Relaxed point defects in InGa7As8 (F-43m)

Each is one defect in a periodic cell, named by the atoms that it adds and removes. Nearby atoms may have rearranged, and its site needn't be the most stable one. Unless it was free, the lattice is the bulk crystal's, which may come from another functional.

One interstitial H atom (As32Ga28HIn4, charge +1), loosely relaxed in r2SCAN:
65
Lattice="0 11.4487 0 -11.4487 0 0 0 0 11.4487" pbc="T T T"
Ga -2.862 8.582 -0.001
As -9.709 1.287 1.253
As -4.308 1.436 1.431
As -1.488 4.341 1.406
As -10.023 7.176 1.422
As -7.112 9.981 1.419
As -7.214 4.24 1.493
As -4.246 7.213 1.473
As -1.503 9.95 1.513
H -10.48 2.199 2.151
Ga -8.601 5.746 2.833
Ga -5.728 2.865 2.869
Ga -2.897 5.766 2.873
Ga -5.716 8.56 2.865
Ga -0.001 8.584 2.877
Ga -8.496 11.371 2.893
Ga -2.905 11.439 2.851
Ga -0.322 3.126 3.144
As -7.212 1.491 4.241
As -1.49 7.216 4.247
As -4.255 9.957 4.242
As -1.494 1.392 4.34
As -9.959 4.264 4.253
As -4.299 4.301 4.291
As -7.165 7.147 4.287
As -10.016 10.022 4.294
Ga -8.602 2.839 5.732
Ga -5.73 5.729 5.723
Ga -8.586 8.582 5.722
Ga -2.869 8.593 5.726
Ga -11.437 11.443 5.745
In -5.742 11.437 5.735
Ga -2.904 2.873 5.756
In -0.019 5.74 5.758
As -7.16 4.288 7.133
As -10.025 1.431 7.166
As -4.246 1.47 7.212
As -1.497 4.231 7.221
As -9.953 7.21 7.206
As -4.293 7.155 7.154
As -7.221 9.95 7.216
As -1.43 10.015 7.155
Ga -2.859 -0.001 8.587
Ga -5.708 2.875 8.553
Ga -0.001 2.866 8.592
Ga -8.573 5.726 8.567
Ga -2.868 5.726 8.592
Ga -11.445 8.572 8.573
Ga -5.722 8.582 8.586
Ga -8.588 11.444 8.583
As -9.962 9.946 9.947
As -7.108 1.422 9.967
As -1.495 1.5 9.963
As -4.248 4.241 9.957
As -10.009 4.305 10.003
As -7.213 7.208 9.952
As -1.428 7.154 10.016
As -4.284 10.014 10.012
Ga -8.484 2.914 11.346
Ga -2.894 2.851 11.441
Ga -11.431 5.737 11.445
In -5.734 5.724 11.446
Ga -8.577 8.584 11.439
Ga -5.713 11.443 11.439
In -0.069 11.385 11.406

One interstitial H atom (As32Ga28HIn4, charge -1), loosely relaxed in r2SCAN:
65
Lattice="0 11.4487 0 -11.4487 0 0 0 0 11.4487" pbc="T T T"
Ga -5.784 0.008 0.002
Ga -2.886 2.845 0.027
Ga -8.618 2.851 0.023
In -5.752 5.695 0.009
Ga -0.029 5.728 0.023
Ga -2.892 8.546 0.006
Ga -8.603 8.59 0.001
In -0.031 11.42 0.027
As -4.42 1.491 1.401
As -10.021 7.154 1.441
As -7.18 10.016 1.446
As -9.979 1.472 1.505
As -7.26 4.25 1.508
As -1.455 4.3 1.451
As -4.276 7.193 1.498
As -1.469 9.857 1.465
H -1.596 1.284 1.59
Ga -2.538 0.355 2.533
Ga -8.601 0.005 2.882
Ga -0.032 2.846 2.883
Ga -5.791 2.877 2.888
Ga -2.882 5.73 2.878
Ga -8.581 5.768 2.888
Ga -0.009 8.546 2.887
Ga -5.667 8.663 2.892
As -4.085 10.114 4.081
As -9.956 4.257 4.234
As -7.231 1.476 4.277
As -4.314 4.289 4.311
As -7.133 7.207 4.296
As -1.503 7.194 4.271
As -10.047 10.023 4.31
As -1.405 1.491 4.416
Ga -8.603 2.881 5.735
Ga -5.734 5.745 5.73
In -0.014 5.695 5.745
Ga -8.598 8.598 5.732
Ga -2.895 8.663 5.664
In -5.666 11.391 5.66
Ga -0.006 0.009 5.78
Ga -2.891 2.877 5.788
As -4.298 7.206 7.128
As -10.018 1.447 7.18
As -4.281 1.474 7.226
As -7.169 4.313 7.166
As -9.975 7.211 7.212
As -7.195 9.975 7.192
As -1.449 10.017 7.176
As -1.511 4.251 7.256
Ga -8.575 0.009 8.57
Ga -2.886 0.005 8.597
Ga -5.737 2.881 8.599
Ga -0.027 2.853 8.616
Ga -8.609 5.73 8.605
Ga -2.89 5.768 8.577
Ga -5.734 8.597 8.593
Ga -0.002 8.591 8.598
As -9.952 9.977 9.949
As -7.183 1.445 10.012
As -1.508 1.472 9.975
As -10.042 4.296 10.039
As -4.238 4.258 9.953
As -7.217 7.212 9.97
As -1.445 7.157 10.015
As -4.314 10.023 10.042

Zn in place of one Ga atom (As32Ga27In4Zn, charge -1), relaxed in r2SCAN:
64
Lattice="0 11.4487 0 -11.4487 0 0 0 0 11.4487" pbc="T T T"
In -11.432 0.007 0.02
Ga -8.603 2.829 0.008
Ga -2.85 2.894 0.002
In -5.737 5.708 0.016
Ga -0.028 5.72 0.004
Ga -2.862 8.59 0.001
As -4.281 1.437 1.427
As -1.425 4.29 1.434
As -10.02 7.151 1.431
As -7.15 10.015 1.423
As -9.97 1.496 1.5
As -7.231 4.229 1.495
As -4.246 7.217 1.482
As -1.492 9.967 1.49
Ga -8.591 0.012 2.831
Ga -2.851 5.721 2.831
Ga -2.849 0.015 2.892
Ga -5.724 2.863 2.861
Zn -0.007 2.867 2.857
Ga -8.602 5.718 2.894
Ga -5.724 8.592 2.861
Ga -0.003 8.587 2.862
As -7.215 1.489 4.234
As -9.968 4.225 4.227
As -1.483 7.203 4.236
As -4.237 9.962 4.235
As -1.411 1.444 4.28
As -4.281 4.296 4.288
As -7.151 7.166 4.292
As -10.013 10.025 4.285
In -5.73 0 5.723
Ga -0.013 0.013 5.712
Ga -2.849 2.832 5.709
Ga -8.591 2.893 5.711
In -11.433 5.704 5.716
Ga -5.718 5.726 5.719
Ga -8.594 8.589 5.724
Ga -2.852 8.59 5.719
As -10.013 1.44 7.148
As -4.238 1.489 7.209
As -1.492 4.234 7.205
As -7.151 4.301 7.157
As -9.968 7.211 7.209
As -4.288 7.164 7.152
As -7.213 9.961 7.212
As -1.422 10.022 7.151
Ga -8.594 0.001 8.585
Ga -2.853 0.006 8.582
Ga -5.725 2.863 8.58
Ga -0.003 2.862 8.586
Ga -8.593 5.726 8.591
Ga -2.862 5.724 8.583
Ga -5.727 8.585 8.59
Ga 0 8.591 8.58
As -7.151 1.433 10.007
As -1.483 1.487 9.97
As -4.246 4.242 9.955
As -10.02 4.293 10.022
As -7.208 7.205 9.968
As -1.432 7.167 10.006
As -9.968 9.962 9.96
As -4.288 10.022 10.009
Ga -5.719 0.006 11.447
Ga -8.593 8.582 11.447

One In vacancy (As32Ga28In3, net moment 1.5 μB), relaxed in r2SCAN:
63
Lattice="0 11.448 0 -11.448 0 0 0 0 11.448" pbc="T T T"
Ga -5.724 0 0
Ga -8.658 2.79 0.016
In -5.724 5.724 0
Ga 0 5.724 0
Ga -2.79 8.658 0.016
As -10.146 1.301 1.301
As -1.301 10.146 1.301
As -4.284 1.428 1.428
As -1.428 4.284 1.428
As -10.02 7.164 1.428
As -7.164 10.02 1.428
As -7.235 4.213 1.479
As -4.213 7.235 1.479
Ga -8.658 0.016 2.79
Ga -11.432 2.79 2.79
Ga -0.016 8.658 2.79
Ga -2.79 11.432 2.79
Ga -5.727 2.855 2.855
Ga -8.593 5.721 2.855
Ga -2.855 5.727 2.855
Ga -5.721 8.593 2.855
As -7.235 1.479 4.213
As -9.969 4.213 4.213
As -1.479 7.235 4.213
As -4.213 9.969 4.213
As -1.428 1.428 4.284
As -4.292 4.292 4.292
As -7.156 7.156 4.292
As -10.02 10.02 4.284
In -5.724 0 5.724
Ga 0 0 5.724
Ga -8.593 2.855 5.721
Ga -2.855 2.855 5.727
Ga -5.724 5.724 5.724
In 0 5.724 5.724
Ga -8.593 8.593 5.727
Ga -2.855 8.593 5.721
As -10.02 1.428 7.164
As -4.213 1.479 7.235
As -1.479 4.213 7.235
As -7.156 4.292 7.156
As -9.969 7.235 7.235
As -4.292 7.156 7.156
As -7.235 9.969 7.235
As -1.428 10.02 7.164
Ga -5.721 2.855 8.593
Ga -8.593 5.727 8.593
Ga -2.855 5.721 8.593
Ga -5.727 8.593 8.593
Ga -2.79 0.016 8.658
Ga -0.016 2.79 8.658
Ga -11.432 8.658 8.658
Ga -8.658 11.432 8.658
As -7.164 1.428 10.02
As -4.213 4.213 9.969
As -10.02 4.284 10.02
As -7.235 7.235 9.969
As -1.428 7.164 10.02
As -4.284 10.02 10.02
As -1.301 1.301 10.146
As -10.146 10.146 10.146
Ga -2.79 2.79 11.432
Ga -8.658 8.658 11.432

One interstitial Ag atom (AgAs32Ga28In4, charge +1), relaxed in r2SCAN:
65
Lattice="0 11.448 0 -11.448 0 0 0 0 11.448" pbc="T T T"
In -0.009 11.441 0.005
As -4.284 1.433 1.42
As -7.299 4.156 1.433
As -1.421 4.294 1.417
As -10.022 7.17 1.416
As -4.168 7.288 1.406
As -7.16 10.033 1.415
As -9.978 1.475 1.495
As -1.487 9.964 1.493
Ag -5.694 5.692 2.824
Ga -5.716 8.642 2.849
Ga -8.582 0.001 2.858
Ga -2.87 0 2.858
Ga -5.728 2.805 2.874
Ga -0.001 2.874 2.859
Ga -8.646 5.721 2.861
Ga -2.809 5.736 2.858
Ga -11.446 8.586 2.859
As -1.476 7.227 4.246
As -4.229 9.974 4.246
As -1.412 1.416 4.275
As -7.224 1.474 4.254
As -9.977 4.232 4.253
As -7.213 7.218 4.35
As -10.023 10.029 4.281
As -4.216 4.223 4.378
Ga -11.441 0.001 5.72
Ga -8.596 2.858 5.727
In -0.018 5.716 5.728
Ga -2.85 8.603 5.725
In -5.735 11.435 5.728
Ga -2.78 2.767 5.8
Ga -5.72 5.726 5.786
Ga -8.664 8.644 5.792
As -10.02 1.433 7.155
As -4.25 1.467 7.22
As -1.481 4.235 7.229
As -7.167 4.283 7.163
As -9.982 7.197 7.22
As -4.278 7.178 7.16
As -7.215 9.964 7.223
As -1.424 10.03 7.151
Ga -8.594 0.001 8.581
Ga -2.851 0.004 8.584
Ga -5.719 2.869 8.582
Ga 0 2.858 8.59
Ga -8.585 5.726 8.583
Ga -2.87 5.726 8.584
Ga -5.726 8.587 8.586
Ga 0.001 8.599 8.577
As -7.232 7.232 9.95
As -7.147 1.422 9.993
As -1.481 1.485 9.964
As -4.225 4.229 9.955
As -10.026 4.301 10
As -1.413 7.152 9.991
As -9.969 9.972 9.955
As -4.296 10.036 9.997
Ga -5.723 0.007 11.445
Ga -8.665 2.778 11.365
Ga -2.852 2.86 11.445
Ga -11.445 5.728 11.444
In -5.747 5.716 11.377
Ga -8.598 8.606 11.442
Ga -2.787 8.658 11.354

One interstitial Li atom (As64Ga56In8Li, charge +1), loosely relaxed in r2SCAN:
129
Lattice="-11.448 0 11.448 0 11.448 11.448 -11.448 11.448 0" pbc="T T T"
Ga -8.585 8.586 0.048
In -0.054 0.055 0.05
In -5.676 5.676 0.054
Ga -5.72 2.856 2.862
Ga -0.005 2.858 2.861
Ga -8.585 5.72 2.871
Ga -2.863 5.714 2.861
Ga -11.447 8.585 2.87
Ga -5.724 8.583 2.874
Ga -8.587 11.443 2.873
As -4.296 4.29 4.295
As -7.157 7.153 4.295
As -10.017 10.013 4.298
As -12.88 12.874 4.292
In -5.683 0.052 5.68
Ga -8.588 2.872 5.721
Ga -2.864 2.856 5.72
In -11.45 5.734 5.726
Ga -5.726 5.722 5.724
In -0.058 5.676 5.672
Ga -14.303 8.586 5.723
Ga -8.585 8.584 5.728
Ga -2.876 8.583 5.721
Ga -11.449 11.445 5.724
In -5.73 11.455 5.726
Ga -8.591 14.299 5.723
As -7.155 4.293 7.154
As -9.958 7.212 7.214
As -4.296 7.153 7.155
As -12.875 10.013 7.155
As -7.209 9.96 7.209
As -15.678 12.938 7.225
As -10.016 12.871 7.156
As -12.942 15.675 7.219
Ga -8.588 0.048 8.587
Ga -11.448 2.871 8.584
Ga -5.723 2.872 8.586
Ga -14.302 5.72 8.588
Ga -8.587 5.723 8.585
Ga -2.873 5.72 8.584
Ga -17.124 8.583 8.587
Ga -11.444 8.584 8.587
Ga -5.728 8.583 8.583
Ga -0.051 8.586 8.583
Ga -14.3 11.442 8.585
Ga -8.588 11.438 8.586
Ga -2.875 11.443 8.585
Ga -11.446 14.298 8.582
Ga -5.726 14.298 8.588
Ga -8.586 17.122 8.583
As -10.017 4.293 10.017
As -12.877 7.153 10.015
As -7.216 7.212 9.956
As -15.731 10.021 10.026
As -9.966 9.962 9.964
As -4.298 10.013 10.016
As -18.596 12.889 10.024
As -12.938 12.937 9.958
As -7.158 12.872 10.015
As -15.69 15.689 9.967
As -10.024 15.729 10.023
As -12.891 18.594 10.021
Ga -8.586 2.871 11.449
Ga -11.448 5.722 11.446
In -5.729 5.734 11.447
Ga -14.299 8.582 11.448
Ga -8.589 8.584 11.442
Ga -2.872 8.585 11.447
Ga -5.726 11.444 11.446
In -11.45 11.454 11.446
Ga -14.311 14.31 11.446
Ga -8.584 14.298 11.446
Ga -2.864 14.306 11.449
Ga -11.451 17.168 11.449
Ga -17.169 11.451 11.451
As -12.878 4.29 12.875
As -15.676 7.221 12.945
As -10.016 7.153 12.875
As -18.593 10.023 12.889
As -12.933 9.964 12.932
As -7.156 10.013 12.873
As -21.396 12.94 12.944
As -15.739 12.879 12.88
As -9.961 12.936 12.936
As -4.294 12.874 12.878
As -18.655 15.687 12.933
As -12.878 15.739 12.877
As -7.219 15.675 12.942
As -10.022 18.594 12.889
As -15.683 18.657 12.937
As -12.94 21.397 12.94
Ga -8.59 5.719 14.3
Ga -11.448 8.582 14.297
Ga -5.724 8.585 14.301
Ga -14.311 11.444 14.31
Ga -8.587 11.443 14.298
Ga -2.865 11.445 14.311
Ga -17.171 14.309 14.308
Ga -11.447 14.31 14.31
Ga -14.311 17.168 14.308
As -12.947 7.223 15.672
As -15.691 9.967 15.689
As -10.026 10.021 15.73
As -18.661 12.938 15.681
As -12.882 12.879 15.738
As -7.228 12.94 15.675
As -21.405 15.677 15.68
As -15.742 15.739 15.742
As -9.968 15.689 15.688
As -18.599 18.594 15.729
As -12.939 18.659 15.681
As -15.685 21.4 15.684
Ga -8.588 8.583 17.122
Ga -11.452 11.45 17.167
Ga -14.31 14.309 17.171
Ga -17.171 17.169 17.169
As -12.891 10.023 18.591
As -10.025 12.888 18.594
As -18.596 15.728 18.594
As -21.449 18.618 18.619
As -15.73 18.594 18.597
As -18.627 21.439 18.626
As -15.684 12.936 18.659
As -12.933 15.687 18.655
Li -20.05 20.017 20.05
As -12.946 12.941 21.392
As -15.683 15.678 21.402
As -18.62 18.618 21.447
As -21.449 21.447 21.447

One interstitial Mg atom (As32Ga28In4Mg, charge +2), relaxed in r2SCAN:
65
Lattice="0 11.448 0 -11.448 0 0 0 0 11.448" pbc="T T T"
Ga -5.712 0.01 -0.001
Ga -2.855 2.862 -0.001
Ga -0.002 5.72 0.002
In -0.102 0.062 0.1
In -5.652 5.612 0.104
Ga -8.581 8.585 0.092
As -4.287 1.435 1.428
As -1.427 4.296 1.426
As -10.028 7.141 1.446
As -7.135 10.036 1.436
As -9.954 1.487 1.493
As -7.247 4.211 1.508
As -4.234 7.215 1.495
As -1.509 9.921 1.507
Ga -8.577 0.002 2.855
Ga -2.86 0.003 2.859
Ga -5.72 2.86 2.862
Ga 0 2.863 2.855
Ga -8.593 5.725 2.872
Ga -2.858 5.723 2.858
Ga -11.445 8.574 2.873
Ga -5.722 8.592 2.853
As -7.22 1.497 4.226
As -9.952 4.224 4.23
As -1.495 7.216 4.234
As -4.223 9.947 4.222
As -1.429 1.436 4.286
As -4.287 4.293 4.286
As -7.135 7.146 4.268
As -10.026 10.036 4.267
In -5.638 0.079 5.636
Ga -8.585 8.588 5.622
Ga 0 0.01 5.71
Ga -8.577 2.866 5.722
Ga -2.863 2.86 5.72
In -0.104 5.612 5.652
Ga -5.713 5.723 5.711
Ga -2.855 8.592 5.721
As -10.024 1.451 7.133
As -7.133 4.285 7.133
As -10.023 7.146 7.134
As -4.27 7.145 7.134
As -7.143 10.026 7.142
As -1.437 10.037 7.132
As -4.226 1.495 7.219
As -1.508 4.211 7.247
Ga -2.855 0.001 8.576
Ga -8.583 0.095 8.581
Ga -11.444 2.846 8.594
Ga -5.721 2.865 8.576
Ga -8.586 5.623 8.583
Ga -2.872 5.724 8.593
Mg -8.583 8.57 8.585
Ga -5.623 8.586 8.584
Ga -0.093 8.583 8.577
As -7.135 1.451 10.023
As -1.494 1.487 9.952
As -4.23 4.223 9.951
As -10.03 4.274 10.03
As -7.136 7.144 10.022
As -1.446 7.141 10.027
As -10.019 10.028 10.016
As -4.269 10.035 10.024
Ga -8.594 2.846 11.444
Ga -2.874 8.574 11.444

One interstitial Na atom (As64Ga56In8Na, charge +1), relaxed in r2SCAN:
129
Lattice="-11.448 0 11.448 0 11.448 11.448 -11.448 11.448 0" pbc="T T T"
In -5.729 5.73 0.005
Ga -0.013 2.849 2.853
Ga -5.725 2.861 2.862
Ga -2.865 5.717 2.864
Ga -5.726 8.582 2.866
Ga -8.599 11.431 2.852
As -4.295 4.29 4.294
As -7.157 7.152 4.292
As -10.019 10.007 4.291
As -12.888 12.875 4.289
In -5.729 0.013 5.723
Ga -2.865 2.861 5.722
In -11.447 5.731 5.723
Ga -5.726 5.722 5.723
In -0.014 5.742 5.737
Ga -14.285 8.612 5.705
Ga -8.583 8.581 5.723
Ga -2.865 8.583 5.73
Ga -11.472 11.423 5.704
In -5.715 11.443 5.738
Ga -8.694 14.205 5.818
As -7.155 4.291 7.152
As -4.293 7.15 7.156
As -9.954 7.207 7.211
As -12.876 10.017 7.164
As -7.207 9.956 7.211
As -10.078 12.816 7.214
As -15.687 12.94 7.211
As -12.938 15.686 7.209
Ga -5.727 2.862 8.585
Ga -14.287 5.7 8.611
Ga -8.585 5.716 8.583
Ga -2.864 5.723 8.588
Ga -17.19 8.611 8.611
Ga -11.439 8.577 8.581
Ga -5.717 8.582 8.586
Ga -0.002 8.586 8.589
Ga -8.569 11.424 8.608
Ga -2.86 11.439 8.588
Ga -14.318 11.451 8.58
Ga -11.47 14.326 8.608
Ga -5.713 14.298 8.6
Ga -8.597 17.177 8.599
As -10.02 4.287 10.012
As -12.88 7.161 10.017
As -7.215 7.211 9.953
As -15.735 10.017 10.021
As -9.974 9.966 9.965
As -4.292 10.013 10.019
As -18.608 12.876 10.01
As -12.938 12.929 9.959
As -7.153 12.876 10.023
As -15.692 15.686 9.961
As -10.018 15.741 10.026
As -12.882 18.603 10.016
Ga -8.598 2.848 11.436
Ga -11.472 5.703 11.426
In -5.716 5.743 11.438
Ga -8.572 8.608 11.425
Ga -2.86 8.585 11.446
Ga -17.193 11.424 11.427
Ga -5.716 11.445 11.449
In -0.007 11.451 11.445
Ga -14.29 14.326 11.426
Ga -2.865 14.3 11.447
Ga -11.45 17.179 11.448
Ga -8.596 20.033 11.447
Ga -14.317 8.577 11.457
In -11.444 11.463 11.456
Ga -8.584 14.309 11.452
As -10.08 7.214 12.817
As -15.684 12.818 12.82
As -12.885 4.287 12.877
As -15.687 7.207 12.944
As -18.607 10.008 12.879
As -12.934 9.964 12.926
As -7.153 10.02 12.877
As -21.41 12.932 12.936
As -9.954 12.94 12.943
As -4.293 12.877 12.882
As -18.659 15.685 12.906
As -12.872 15.741 12.878
As -7.209 15.685 12.935
As -10.015 18.599 12.881
As -15.682 18.66 12.939
As -12.933 21.408 12.931
Ga -8.696 5.816 14.204
Ga -17.08 14.205 14.204
Ga -11.47 8.608 14.326
Ga -5.714 8.597 14.301
Ga -14.29 11.425 14.328
Ga -8.585 11.447 14.311
Ga -2.864 11.441 14.304
Ga -11.444 14.31 14.314
Ga -14.298 17.177 14.3
Ga -8.587 17.166 14.312
Ga -11.448 20.031 14.3
As -12.944 7.212 15.683
As -15.689 9.958 15.691
As -10.018 10.02 15.744
As -18.664 12.906 15.683
As -12.875 12.877 15.744
As -7.216 12.938 15.68
As -21.441 15.686 15.689
As -15.715 15.74 15.745
As -9.965 15.687 15.689
As -18.604 18.627 15.741
As -12.933 18.66 15.68
As -15.691 21.416 15.689
Na -18.586 15.754 15.759
Ga -8.595 8.596 17.182
Ga -11.449 11.446 17.179
Ga -14.298 14.298 17.183
Ga -8.587 14.31 17.169
Ga -17.059 17.289 17.288
As -12.879 10.014 18.603
As -10.014 12.877 18.602
As -18.6 15.739 18.631
As -15.68 12.933 18.665
As -12.926 15.684 18.658
As -21.407 18.66 18.664
As -15.669 18.673 18.675
As -18.658 21.415 18.656
Ga -8.595 11.441 20.034
Ga -11.448 14.299 20.032
As -12.94 12.933 21.404
As -15.689 15.685 21.42
As -18.665 18.66 21.412
As -21.416 21.409 21.412

One interstitial Zn atom (As32Ga28In4Zn, charge +2), relaxed in r2SCAN:
65
Lattice="0 11.448 0 -11.448 0 0 0 0 11.448" pbc="T T T"
Ga -2.851 2.86 0
Ga -0.002 5.723 0
In -0.093 0.043 0.094
In -5.658 5.607 0.107
Ga -8.576 8.587 0.081
As -4.287 1.437 1.427
As -1.425 4.298 1.424
As -10.027 7.144 1.44
As -7.132 10.039 1.432
As -9.955 1.483 1.488
As -7.254 4.208 1.512
As -4.234 7.214 1.492
As -1.511 9.917 1.507
Ga -8.576 0.002 2.852
Ga -2.86 0.006 2.858
Ga -5.719 2.857 2.866
Ga -0.001 2.862 2.852
Ga -8.597 5.731 2.873
Ga -2.856 5.722 2.858
Ga -11.443 8.573 2.873
Ga -5.722 8.592 2.851
As -7.22 1.49 4.231
As -9.952 4.225 4.23
As -1.49 7.214 4.237
As -4.224 9.947 4.222
As -1.429 1.437 4.286
As -4.289 4.296 4.287
As -7.136 7.15 4.271
As -10.025 10.039 4.267
In -5.648 0.063 5.65
Ga -8.589 8.59 5.629
Ga -11.447 0.013 5.709
Ga -8.576 2.869 5.722
Ga -2.866 2.86 5.717
In -0.101 5.612 5.662
Ga -5.713 5.727 5.71
Ga -2.852 8.593 5.721
As -10.024 1.453 7.131
As -7.132 4.292 7.132
As -4.273 7.149 7.133
As -10.009 7.167 7.149
As -1.434 10.04 7.129
As -4.23 1.492 7.22
As -7.174 10.001 7.17
As -1.513 4.211 7.252
Ga -2.853 0.001 8.576
Ga -8.585 0.091 8.581
Ga -11.442 2.847 8.595
Ga -5.722 2.868 8.575
Ga -8.582 5.64 8.582
Ga -2.875 5.731 8.596
Zn -8.578 8.548 8.591
Ga -5.632 8.586 8.587
Ga -0.083 8.589 8.573
As -7.135 1.452 10.021
As -1.487 1.481 9.954
As -4.23 4.224 9.952
As -10.029 4.281 10.027
As -1.441 7.144 10.024
As -7.147 7.159 10.012
As -9.996 10.008 9.992
As -4.272 10.038 10.023
Ga -5.712 0.013 11.445
Ga -8.598 2.846 11.44
Ga -2.876 8.572 11.439

One interstitial Zn atom (As64Ga56In8Zn), loosely relaxed in r2SCAN:
129
Lattice="-11.448 0 11.448 0 11.448 11.448 -11.448 11.448 0" pbc="T T T"
Ga -2.865 2.864 -0.001
Ga -2.862 0 2.862
Ga -5.724 2.863 2.859
Ga -0.001 2.863 2.864
Ga -8.58 5.732 2.854
Ga -2.862 5.723 2.861
Ga -11.442 8.592 2.853
Ga -5.734 8.575 2.862
Ga -8.597 11.438 2.86
As -4.292 4.292 4.292
As -7.158 7.152 4.296
As -10.018 10.013 4.296
As -12.879 12.879 4.293
In -5.727 0.009 5.725
Ga -8.581 2.859 5.727
Ga -2.86 2.863 5.723
In -11.451 5.736 5.724
Ga -5.724 5.721 5.722
Ga -14.319 8.591 5.728
Ga -8.584 8.584 5.725
Ga -2.864 8.574 5.732
Ga -11.447 11.446 5.724
Ga -8.598 14.316 5.733
As -7.154 4.292 7.156
As -9.959 7.213 7.215
As -4.295 7.15 7.158
As -12.876 10.012 7.153
As -7.208 9.963 7.207
As -15.682 12.937 7.212
As -10.015 12.874 7.156
As -12.931 15.689 7.205
Ga -11.446 2.859 8.591
Ga -5.727 2.856 8.583
Ga -14.318 5.73 8.591
Ga -8.588 5.72 8.586
Ga -2.853 5.731 8.582
Ga -17.17 8.586 8.582
Ga -11.448 8.583 8.59
Ga -5.724 8.585 8.583
Ga -20.033 11.448 8.587
Ga -14.311 11.438 8.574
Ga -8.587 11.442 8.587
Ga -2.862 11.438 8.597
Ga -11.437 14.315 8.571
Ga -5.736 14.315 8.597
Ga -8.587 17.167 8.587
Ga -11.45 20.031 8.592
As -12.925 12.93 9.936
As -15.7 15.704 9.948
As -10.017 4.29 10.019
As -12.879 7.151 10.015
As -7.216 7.215 9.956
As -15.735 10 9.999
As -9.968 9.964 9.966
As -4.295 10.012 10.02
As -18.608 12.881 10.014
As -7.157 12.873 10.015
As -9.996 15.742 9.995
As -12.872 18.608 10.013
In -11.447 0.008 11.445
Ga -8.589 2.857 11.446
In -17.175 5.738 11.445
Ga -11.448 5.722 11.448
In -5.728 5.737 11.447
Ga -14.31 8.575 11.44
Ga -8.591 8.585 11.447
Ga -2.852 8.589 11.443
Ga -17.209 11.375 11.411
Ga -5.724 11.447 11.448
In -11.451 11.46 11.448
Ga -14.315 14.31 11.385
Ga -8.572 14.314 11.436
Ga -11.382 17.194 11.399
Ga -8.59 20.033 11.449
As -15.776 12.833 12.839
As -12.84 15.762 12.843
As -12.879 4.293 12.878
As -10.014 7.15 12.879
As -15.684 7.214 12.938
As -12.918 9.939 12.918
As -18.622 10 12.882
As -7.152 10.011 12.876
As -21.409 12.936 12.938
As -9.935 12.927 12.922
As -4.293 12.88 12.879
As -18.672 15.702 12.923
As -7.206 15.69 12.931
As -10.006 18.616 12.874
As -15.69 18.671 12.931
As -12.931 21.416 12.931
Ga -8.59 5.729 14.319
Ga -11.44 8.574 14.308
Ga -14.311 11.368 14.312
Ga -8.573 11.437 14.31
Ga -17.229 14.307 14.303
Zn -14.311 14.3 14.317
Ga -11.378 14.306 14.316
Ga -14.309 17.205 14.306
Ga -17.177 20.037 14.32
As -12.938 7.215 15.682
As -15.707 9.938 15.704
As -9.999 9.998 15.734
As -18.683 12.929 15.694
As -7.213 12.937 15.681
As -21.416 15.689 15.69
As -9.945 15.706 15.698
As -18.611 18.611 15.749
As -12.932 18.672 15.686
As -15.689 21.416 15.688
As -12.836 12.832 15.78
As -15.778 15.767 15.781
In -11.447 5.738 17.174
Ga -11.404 11.38 17.213
In -17.176 11.459 17.173
Ga -14.303 14.303 17.236
Ga -17.226 17.199 17.237
Ga -20.029 20.032 17.172
As -12.885 10 18.62
As -10.01 12.884 18.611
As -18.626 15.745 18.624
As -15.745 18.616 18.614
As -15.699 12.927 18.685
As -12.923 15.703 18.674
As -21.406 18.665 18.664
As -18.657 21.414 18.658
As -12.939 12.937 21.407
As -15.691 15.689 21.414
As -18.664 18.666 21.404
As -21.411 21.413 21.41
